Relaxed structures: AlN/In0.25Al0.75N on GaN(0001)

Each layer is strained to the substrate's lattice, and an alloy is one quasirandom cell.

A superlattice of the two layers (Al41In7N48), relaxed in r2SCAN:
96
Lattice="6.364 0 0 -3.182 5.5114 0 0 0 30.2894" pbc="T T T"
N -0.02 1.796 0.575
N -1.633 4.581 0.586
N 3.17 1.826 0.774
N 1.585 4.579 0.809
Al 1.558 0.894 1.216
Al -0.038 3.642 1.184
Al 4.774 0.913 1.268
Al 3.182 3.666 1.279
N 1.567 0.899 3.111
N 4.77 0.915 3.146
N -0.029 3.651 3.093
N 3.183 3.665 3.153
Al -0.01 1.828 3.688
Al 3.168 1.822 3.673
Al -1.598 4.58 3.689
Al 1.572 4.577 3.659
N -0.005 1.83 5.571
N 3.17 1.825 5.564
N -1.594 4.585 5.571
N 1.577 4.58 5.555
Al 1.584 0.91 6.125
Al 4.764 0.907 6.111
Al -0.006 3.666 6.125
Al 3.171 3.666 6.11
N 1.586 0.912 8.011
N 4.77 0.911 8.001
N -0.003 3.669 8.01
N 3.177 3.671 8
Al -0.005 1.833 8.56
Al 3.181 1.834 8.551
Al -1.595 4.586 8.561
Al 1.588 4.588 8.561
N -0.001 1.837 10.449
N 3.186 1.837 10.433
N -1.59 4.588 10.451
N 1.592 4.591 10.45
Al 1.599 0.922 10.985
Al 4.768 0.92 10.998
Al 0.003 3.673 11.01
Al 3.182 3.666 11
N 1.608 0.928 12.864
N 4.768 0.925 12.885
N 0.008 3.677 12.907
N 3.186 3.665 12.887
Al 0.013 1.822 13.421
Al -1.596 4.612 13.42
Al 1.61 4.604 13.443
Al 3.181 1.835 13.469
N 0.024 1.709 15.285
N -1.689 4.68 15.285
N 1.711 4.664 15.325
N 3.182 1.837 15.395
Al 4.816 0.931 15.912
Al 3.212 3.706 15.904
Al 1.568 0.908 15.956
In -0.009 3.669 16.007
N 4.94 1.019 17.788
N 3.349 3.771 17.772
N 1.476 0.859 17.899
N -0.103 3.616 18.147
Al 0.012 1.824 18.616
In 3.204 1.858 18.553
Al -1.603 4.614 18.598
In 1.658 4.628 18.617
N -1.618 4.605 20.535
N -0.003 1.827 20.579
N 3.191 1.861 20.697
N 1.613 4.603 20.748
Al -0.018 3.699 21.144
Al 1.606 0.912 21.158
Al 4.762 0.928 21.221
Al 3.199 3.685 21.24
N 1.725 0.854 23.029
N -0.012 3.832 23.048
N 4.65 0.873 23.086
N 3.192 3.674 23.145
In 0.02 1.846 23.702
Al 3.176 1.828 23.718
Al -1.591 4.622 23.682
Al 1.59 4.616 23.672
N -1.699 4.686 25.563
N 1.7 4.667 25.585
N 3.17 1.831 25.676
N 0.016 1.713 25.795
Al 3.198 3.703 26.192
Al 1.581 0.894 26.309
Al 4.782 0.915 26.257
In -0.017 3.711 26.349
N 4.896 0.98 28.133
N 3.334 3.754 28.083
N 1.481 0.828 28.241
N -0.119 3.599 28.483
Al -0.006 1.794 28.914
In 3.187 1.847 28.912
Al -1.616 4.591 28.937
In 1.644 4.598 28.966
